Relaxed structures from a DFT study of an ordered monolayer of the phosphonic acid C8H19O3P (R-PO(OH)2 → RPO3* + H2, R = octyl) on bare Mo(110)

They can include metastable forms, forms that only their symmetry keeps from distorting, and reference structures, such as a clean host or a free molecule. Many lattices were held, and may come from another functional. Learned potentials proposed many of the starting structures, and made any amorphous part.

A slab (8 C, 17 H, 12 Mo, 3 O and 1 P atoms), relaxed in rev-vdW-DF2 with the first 6 atoms held:
41
Lattice="0.9076 5.1342 0 -3.6304 2.5671 0 0 0 42" pbc="T T F"
Mo -1.815 1.284 1
Mo -2.723 3.851 1
Mo 0 3.851 1
Mo 0 0 3.223
Mo -0.908 2.567 3.223
Mo -1.815 5.134 3.223
Mo -1.817 1.294 5.43
Mo -0.014 3.846 5.431
Mo -2.724 3.851 5.481
Mo -1.813 5.135 7.521
Mo 0.897 5.139 7.519
Mo -0.91 2.56 7.974
O -2.711 2.341 9.442
O -1.289 4.388 9.49
O -0.164 2.031 9.97
P -2.551 3.738 10.155
C -2.274 3.438 11.904
H -1.302 2.922 11.971
H -2.598 6.795 11.958
H -0.73 0.563 12.429
H -2.171 4.419 12.404
C -3.395 2.599 12.533
C -3.122 2.293 14.006
H -2.147 1.772 14.096
H 0.209 3.064 14.112
H -3.004 3.242 14.565
H -0.646 4.536 14.583
C 0.328 4.015 14.668
C 0.615 3.712 16.139
H -2.041 5.757 16.221
H -0.594 1.919 16.266
H -1.442 3.394 16.735
H 0.741 4.664 16.69
C -0.468 2.873 16.817
C -0.175 2.571 18.287
H -2.834 4.616 18.364
H -0.498 5.908 18.429
H -0.049 3.522 18.837
H -2.236 2.259 18.937
C -1.266 1.734 18.954
H -1.024 1.511 20.005

A slab (8 C, 17 H, 12 Mo, 3 O and 1 P atoms), relaxed in rev-vdW-DF2 with the first 6 atoms held:
41
Lattice="0.9076 5.1342 0 -3.6304 2.5671 0 0 0 42" pbc="T T F"
Mo -1.815 1.284 1
Mo -2.723 3.851 1
Mo 0 3.851 1
Mo 0 0 3.223
Mo -0.908 2.567 3.223
Mo -1.815 5.134 3.223
Mo -2.737 3.85 5.431
Mo 0.002 3.861 5.431
Mo -0.909 6.416 5.482
Mo -0.917 2.574 7.514
Mo -1.817 5.134 7.528
Mo -3.628 2.57 7.978
O -0.384 1.793 9.444
O -0.924 4.9 9.492
O -2.875 2.052 9.976
P -1.644 1.175 10.159
C -1.265 1.015 11.907
H 0.001 2.768 11.946
H 0.454 5.404 11.97
H -1.664 3.086 12.432
H -1.244 5.726 12.413
C -0.842 2.352 12.53
C -0.447 2.201 14
H -3.259 4.026 14.084
H -2.794 6.511 14.091
H -1.296 1.771 14.568
H -0.832 4.252 14.577
C -0.013 3.511 14.656
C 0.384 3.345 16.124
H -2.873 2.521 16.235
H -2.426 5.172 16.2
H -0.465 2.906 16.684
H -0.005 5.391 16.717
C 0.814 4.65 16.794
H -1.607 6.305 18.337
C -2.422 7.048 18.263
H -2.041 3.672 18.382
H 0.358 4.05 18.823
H -0.08 1.399 18.906
C -2.895 3.225 18.918
H -2.592 3.076 19.966

A slab (8 C, 17 H, 12 Mo, 3 O and 1 P atoms), relaxed in rev-vdW-DF2 with the first 6 atoms held:
41
Lattice="0.9076 5.1342 0 -3.6304 2.5671 0 0 0 42" pbc="T T F"
Mo -1.815 1.284 1
Mo -2.723 3.851 1
Mo 0 3.851 1
Mo 0 0 3.223
Mo -0.908 2.567 3.223
Mo -1.815 5.134 3.223
Mo -1.819 1.286 5.449
Mo -2.723 3.849 5.424
Mo 0 3.852 5.426
Mo -0.016 0.017 7.624
Mo -0.901 2.558 7.654
Mo -1.804 5.135 7.653
O -1.06 2.38 9.684
O -3.561 2.521 9.683
O -1.677 5.351 9.671
P -2.363 1.677 10.174
C -1.398 6.731 11.969
H -2.648 4.971 12.066
H -1.339 1.119 12.21
H -2.256 2.632 12.354
H 0.117 3.902 12.398
C -2.559 5.942 12.587
C -2.353 5.719 14.087
H 0.077 1.355 14.209
H -1.377 5.218 14.244
H -0.798 2.831 14.629
H -2.272 6.696 14.603
C 0.178 2.319 14.746
C -3.19 4.612 16.227
H -2.215 4.097 16.333
H 0.138 5.389 16.348
H -1.622 1.729 16.811
H -3.078 5.574 16.765
C -0.648 1.208 16.899
C -0.363 0.906 18.371
H -3.021 2.95 18.451
H -0.687 4.243 18.499
H -0.24 1.855 18.924
C -0.548 5.199 19.03
H -1.518 5.724 19.015
H -0.308 4.968 20.08

A slab (16 C, 34 H, 28 Mo, 6 O and 2 P atoms), relaxed in rev-vdW-DF2 with the first 14 atoms held:
86
Lattice="-9.076 2.5671 0 -0.9076 -5.1342 0 0 0 42" pbc="T T F"
Mo -2.723 -3.851 1
Mo -9.076 -1.284 1
Mo -6.353 -1.284 1
Mo -3.63 -1.284 1
Mo -0.908 -1.284 1
Mo -7.261 1.283 1
Mo -4.538 1.284 1
Mo -7.261 -2.567 3.223
Mo -4.538 -2.567 3.223
Mo -1.815 -2.567 3.223
Mo -8.168 0 3.223
Mo -5.446 0 3.223
Mo -2.723 0 3.223
Mo 0 0 3.223
Mo -2.721 -3.848 5.437
Mo -9.101 -1.287 5.426
Mo -6.34 -1.27 5.441
Mo -3.616 -1.295 5.463
Mo -0.913 -1.273 5.46
Mo -7.27 1.294 5.457
Mo -4.537 1.272 5.455
Mo -7.266 -2.564 7.55
Mo -4.532 -2.487 7.646
Mo -8.212 -0.101 7.575
Mo -5.425 0.06 7.612
Mo -1.79 -2.613 7.698
Mo -2.712 0.029 7.651
Mo -0.016 -0.013 7.699
O -6.083 1.4 9.36
O -4.495 -2.173 9.719
O -8.021 -0.195 9.669
O -2.944 -0.115 9.687
O -8.472 2.323 9.724
O -1.959 -2.473 9.764
P -7.486 1.19 10.095
P -3.142 -1.575 10.209
H -6.545 -2.356 11.728
H -1.51 -0.011 11.757
C -7.104 1.188 11.847
C -3.165 -1.4 12.001
H -6.4 0.345 11.977
H -4.041 -0.758 12.208
H -8.14 -1.831 12.296
C -7.396 -2.644 12.373
H -8.025 0.926 12.396
H -3.353 -2.379 12.473
C -1.879 -0.729 12.513
H -1.092 -1.496 12.617
H -1.383 -3.721 13.485
H -2.901 0.739 13.722
C -6.927 -2.813 13.82
H -5.509 -1.18 13.839
C -2.076 0.007 13.838
H -6.162 -3.613 13.86
C -1.726 -4.392 14.299
H -7.77 -3.179 14.441
C -6.358 -1.543 14.449
H -7.12 -0.741 14.42
H -0.907 -5.122 14.451
H -2.407 -0.699 14.625
H -9.399 0.392 15.234
H -2.749 -2.854 15.424
C -1.929 -3.584 15.58
H -5.156 -2.579 15.92
C -5.889 -1.75 15.889
H -4.393 -0.186 15.917
C -0.674 -2.847 16.043
H -8.933 -1.01 16.205
H -2.275 -4.258 16.388
H -6.745 -2.085 16.508
C -5.27 -0.502 16.516
H -5.991 0.336 16.458
H -8.29 1.903 16.994
H -1.686 -1.295 17.153
C -0.881 -2.034 17.321
C -8.686 1.244 17.786
H -4.126 -1.544 18.025
C -4.842 -0.704 17.97
H -7.895 0.516 18.034
H -3.331 0.869 18.021
H -1.247 -2.704 18.122
H -5.72 -1.016 18.566
C -4.22 0.547 18.588
H -4.932 1.388 18.584
H -8.864 1.863 18.679
H -3.909 0.375 19.63

A slab (16 C, 34 H, 28 Mo, 6 O and 2 P atoms), relaxed in rev-vdW-DF2 with the first 14 atoms held:
86
Lattice="-9.076 2.5671 0 -0.9076 -5.1342 0 0 0 42" pbc="T T F"
Mo -2.723 -3.851 1
Mo -9.076 -1.284 1
Mo -6.353 -1.284 1
Mo -3.63 -1.284 1
Mo -0.908 -1.284 1
Mo -7.261 1.283 1
Mo -4.538 1.284 1
Mo -7.261 -2.567 3.223
Mo -4.538 -2.567 3.223
Mo -1.815 -2.567 3.223
Mo -8.168 0 3.223
Mo -5.446 0 3.223
Mo -2.723 0 3.223
Mo 0 0 3.223
Mo -2.717 -3.866 5.426
Mo -5.428 -3.841 5.437
Mo -7.27 1.29 5.449
Mo -9.077 -1.273 5.46
Mo -6.358 -1.283 5.464
Mo -3.63 -1.296 5.452
Mo -0.923 -1.276 5.459
Mo -4.509 -2.596 7.619
Mo -1.856 -2.595 7.648
Mo -7.236 -2.543 7.633
Mo -8.21 -0.028 7.602
Mo -5.433 0.074 7.562
Mo -9.067 2.473 7.65
Mo -2.762 0.02 7.689
O -7.789 -1.206 9.404
O -5.665 -2.509 9.47
O -1.646 -2.46 9.686
O -0.075 -0.407 9.732
O -5.57 0.04 9.696
O -2.61 -0.101 9.761
P -6.347 -1.226 10.06
P -1.431 -1.002 10.207
H -8.145 -2.839 11.7
H -3.071 -2.57 11.743
C -6.58 -1.34 11.833
C -1.416 -1.187 11.999
H -7.19 -0.451 12.084
H -6.568 -3.47 12.211
H -0.544 -1.836 12.202
C -7.263 -2.62 12.331
H -5.596 -1.197 12.311
C -2.705 -1.856 12.504
H -1.224 -0.213 12.481
H -3.489 -1.085 12.613
H -4.128 -3.995 13.46
H -1.691 -3.339 13.698
C -2.513 -2.605 13.823
C -7.687 -2.46 13.794
H -8.195 1.039 13.831
H -8.441 -1.65 13.861
C -3.773 -3.339 14.28
H -6.822 -2.109 14.392
H -6.581 0.608 14.413
C -7.345 1.409 14.434
H -4.585 -2.607 14.452
H -2.179 -1.908 14.615
H -4.271 -0.433 15.197
H -1.843 0.233 15.372
C -3.564 -4.168 15.546
H -9.454 -2.673 15.893
H -9.305 0.063 15.903
C -7.814 1.63 15.872
C -3.912 0.229 16.01
H -4.725 0.962 16.184
H -3.207 -3.51 16.361
H -7.866 -3.163 16.489
H -7.715 -0.447 16.477
C -8.438 0.39 16.511
H -5.366 -1.962 16.954
H -2.894 -1.334 17.099
C -3.697 -0.595 17.279
C -4.964 -1.31 17.748
H -1.345 -3.51 17.995
H -0.526 -1.106 17.983
H -5.752 -0.585 18.011
C -8.892 0.614 17.953
H -3.324 0.068 18.083
H -4.776 -1.938 18.634
H -8.834 -1.472 18.591
C -9.537 -0.624 18.575
H -8.024 0.927 18.564
H -0.789 -3.005 19.609

A slab (16 C, 34 H, 28 Mo, 6 O and 2 P atoms), relaxed in rev-vdW-DF2 with the first 14 atoms held:
86
Lattice="-9.076 2.5671 0 -0.9076 -5.1342 0 0 0 42" pbc="T T F"
Mo -2.723 -3.851 1
Mo -9.076 -1.284 1
Mo -6.353 -1.284 1
Mo -3.63 -1.284 1
Mo -0.908 -1.284 1
Mo -7.261 1.283 1
Mo -4.538 1.284 1
Mo -7.261 -2.567 3.223
Mo -4.538 -2.567 3.223
Mo -1.815 -2.567 3.223
Mo -8.168 0 3.223
Mo -5.446 0 3.223
Mo -2.723 0 3.223
Mo 0 0 3.223
Mo -2.742 -3.855 5.441
Mo -9.071 -1.287 5.444
Mo -6.339 -1.29 5.43
Mo -3.631 -1.269 5.431
Mo -5.456 -3.839 5.464
Mo -0.902 -1.281 5.461
Mo -7.256 1.276 5.468
Mo -1.852 -2.627 7.551
Mo -8.109 0.005 7.597
Mo -2.72 0.017 7.611
Mo -0.02 -0.025 7.639
Mo -4.54 -2.569 7.687
Mo -7.318 -2.446 7.658
Mo -5.365 -0.01 7.666
O -8.557 1.12 9.38
O -1.533 -0.039 9.463
O -4.67 -2.838 9.744
O -1.756 -2.577 9.697
O -5.36 0.258 9.702
O -7.186 -2.494 9.75
P -0.912 -1.355 10.05
P -6.036 -3.418 10.216
H -4.138 -0.349 11.733
C -0.612 -1.233 11.813
H -8.525 -0.507 11.752
H -8.874 2.071 11.935
C -6.045 -3.581 12.011
H -1.11 -3.267 12.329
H -1.512 -0.829 12.305
H -6.178 1.277 12.267
C -9.302 -0.039 12.387
H -5.839 -2.601 12.474
C -4.163 0.461 12.485
H -3.14 0.88 12.526
H -3.545 -2.017 13.446
H -7.894 -1.924 13.804
H -5.585 -0.536 13.763
C -4.551 -0.144 13.835
C -8.805 0.037 13.831
H -7.862 0.617 13.87
C -3.615 -1.273 14.265
H -0.456 -1.966 14.447
H -9.547 -1.9 14.43
C -8.589 -1.345 14.445
H -2.592 -0.869 14.398
H -4.577 0.638 14.618
H -3.015 -3.833 15.159
H -5.066 -2.384 15.42
C -4.046 -1.972 15.553
H -7.246 -3.322 15.858
C -8.049 -1.31 15.873
H -7.07 -0.793 15.886
C -3.098 -3.092 15.979
H -2.079 -2.679 16.115
H -4.125 -1.228 16.369
C -7.906 -2.699 16.495
H -8.721 -0.696 16.505
H -7.983 1.93 16.488
H -1.539 -0.521 16.884
H -3.636 0.918 17.121
C -3.53 -3.799 17.263
C -1.66 0.226 17.687
H -1.568 -4.501 17.911
C -7.357 -2.678 17.922
H -6.348 -2.226 17.918
H -5.78 0.378 17.957
H -3.621 -3.054 18.075
H -7.985 -2.011 18.542
H -2.016 -0.302 18.586
H -7.403 0.628 18.631
C -6.395 1.069 18.559
H -5.968 1.101 19.573

A slab (8 C, 17 H, 16 Mo, 3 O and 1 P atoms), relaxed in rev-vdW-DF2 with the first 8 atoms held:
45
Lattice="5.4456 0 0 -1.8152 5.1342 0 0 0 42" pbc="T T F"
Mo 0.908 1.284 1
Mo 3.63 1.284 1
Mo 0 3.851 1
Mo 2.723 3.851 1
Mo 0 0 3.223
Mo 2.723 0 3.223
Mo -0.908 2.567 3.223
Mo 1.815 2.567 3.223
Mo 3.621 1.272 5.411
Mo 0.909 1.279 5.475
Mo 2.72 3.849 5.475
Mo 0.004 3.856 5.471
Mo -0.013 0.089 7.594
Mo 4.51 2.517 7.631
Mo 1.899 2.597 7.602
Mo 0.912 5.131 7.67
O 1.255 0.081 9.414
O 1.49 3.789 9.474
O -0.816 2.679 9.793
P 0.041 3.913 10.087
H 2.529 1.196 11.351
C 0.152 4.281 11.839
H 3.835 0.248 12.058
C 2.748 0.441 12.128
H -0.896 4.387 12.174
H 0.574 3.408 12.367
H 2.93 3.036 12.996
C 2.382 1.011 13.499
H 1.287 1.18 13.526
C 3.091 2.323 13.828
H 4.185 2.153 13.875
H 2.59 0.266 14.29
H 3.186 4.978 14.674
C 2.606 2.945 15.136
H 1.514 3.126 15.066
C 3.309 4.25 15.499
H -1.047 4.071 15.584
H 2.736 2.218 15.96
H -0.213 1.782 16.362
H 1.71 5.061 16.707
C 2.797 4.871 16.8
C -0.111 1.033 17.164
H 0.968 0.854 17.309
H 2.908 4.138 17.62
H -0.505 1.477 18.091

A slab (8 C, 17 H, 16 Mo, 3 O and 1 P atoms), relaxed in rev-vdW-DF2 with the first 8 atoms held:
45
Lattice="-5.4456 0 0 -0.9076 -5.1342 0 0 0 42" pbc="T T F"
Mo -5.446 -3.851 1
Mo -2.723 -3.851 1
Mo -3.63 -1.284 1
Mo -0.908 -1.284 1
Mo -4.538 -2.567 3.223
Mo -1.815 -2.567 3.223
Mo -2.723 0 3.223
Mo 0 0 3.223
Mo -3.623 -1.26 5.446
Mo -0.913 -1.293 5.439
Mo -5.449 -3.856 5.473
Mo -2.717 -3.862 5.466
Mo -1.879 -2.572 7.625
Mo -4.522 -2.525 7.554
Mo -2.681 -0.095 7.641
Mo -0.933 -5.124 7.653
O -1.459 -3.761 9.421
O -4.821 -5.128 9.484
O -4.622 -2.593 9.711
P -5.456 -3.823 10.068
H -2.218 -2.878 11.665
C -5.742 -3.862 11.846
H -0.856 -1.769 11.773
H -6.164 -4.845 12.121
C -1.261 -2.711 12.191
H -4.77 -3.755 12.359
H -3.467 -1.618 13.405
H -2.134 -0.462 13.456
C -1.522 -2.522 13.684
C -2.519 -1.388 13.931
H -1.91 -3.463 14.123
H -0.573 -2.308 14.212
H -4.317 -4.188 15.128
H -4.749 -0.206 15.105
C -2.806 -1.114 15.407
C -4.704 -5.103 15.62
H -3.197 -2.032 15.886
H -1.858 -0.881 15.93
H -1.504 -3.892 16.814
H -5.608 -2.728 16.827
C -4.986 -4.803 17.093
C -5.981 -3.659 17.287
H -4.034 -4.56 17.601
H -4.46 -0.583 17.584
H -0.722 -3.456 18.352

A slab (8 C, 17 H, 16 Mo, 3 O and 1 P atoms), relaxed in rev-vdW-DF2 with the first 8 atoms held:
45
Lattice="5.4456 0 0 -1.8152 5.1342 0 0 0 42" pbc="T T F"
Mo 0.908 1.284 1
Mo 3.63 1.284 1
Mo 0 3.851 1
Mo 2.723 3.851 1
Mo 0 0 3.223
Mo 2.723 0 3.223
Mo -0.908 2.567 3.223
Mo 1.815 2.567 3.223
Mo 3.621 1.274 5.409
Mo 0.91 1.28 5.475
Mo 2.721 3.849 5.473
Mo 0.004 3.857 5.471
Mo -0.019 0.089 7.589
Mo 4.502 2.512 7.631
Mo 1.891 2.595 7.604
Mo 0.916 5.12 7.671
O 1.263 0.081 9.391
O 1.475 3.769 9.5
O -0.847 2.685 9.789
P 0.021 3.911 10.09
H 0.045 0.306 11.534
C 0.062 4.317 11.84
H 0.81 5.125 11.935
C -1.32 4.803 12.318
H 0.429 3.45 12.417
H 3.45 3.936 12.438
H 4.223 1.604 13.194
H 1.279 1.315 13.472
C 0.57 0.475 13.615
C 4.656 1.032 14.039
H 3.956 0.195 14.227
H -0.821 4.991 14.43
H 2.921 3.05 14.846
H -0.026 2.767 15.081
C 4.722 1.929 15.275
C 3.362 2.488 15.694
H 2.665 1.651 15.894
H -0.285 1.363 16.12
H 1.593 4.503 16.498
H -1.325 4.232 16.722
C 3.425 3.396 16.923
C 2.057 3.945 17.329
H 1.368 3.129 17.602
H 3.865 2.833 17.768
H 2.129 4.626 18.191
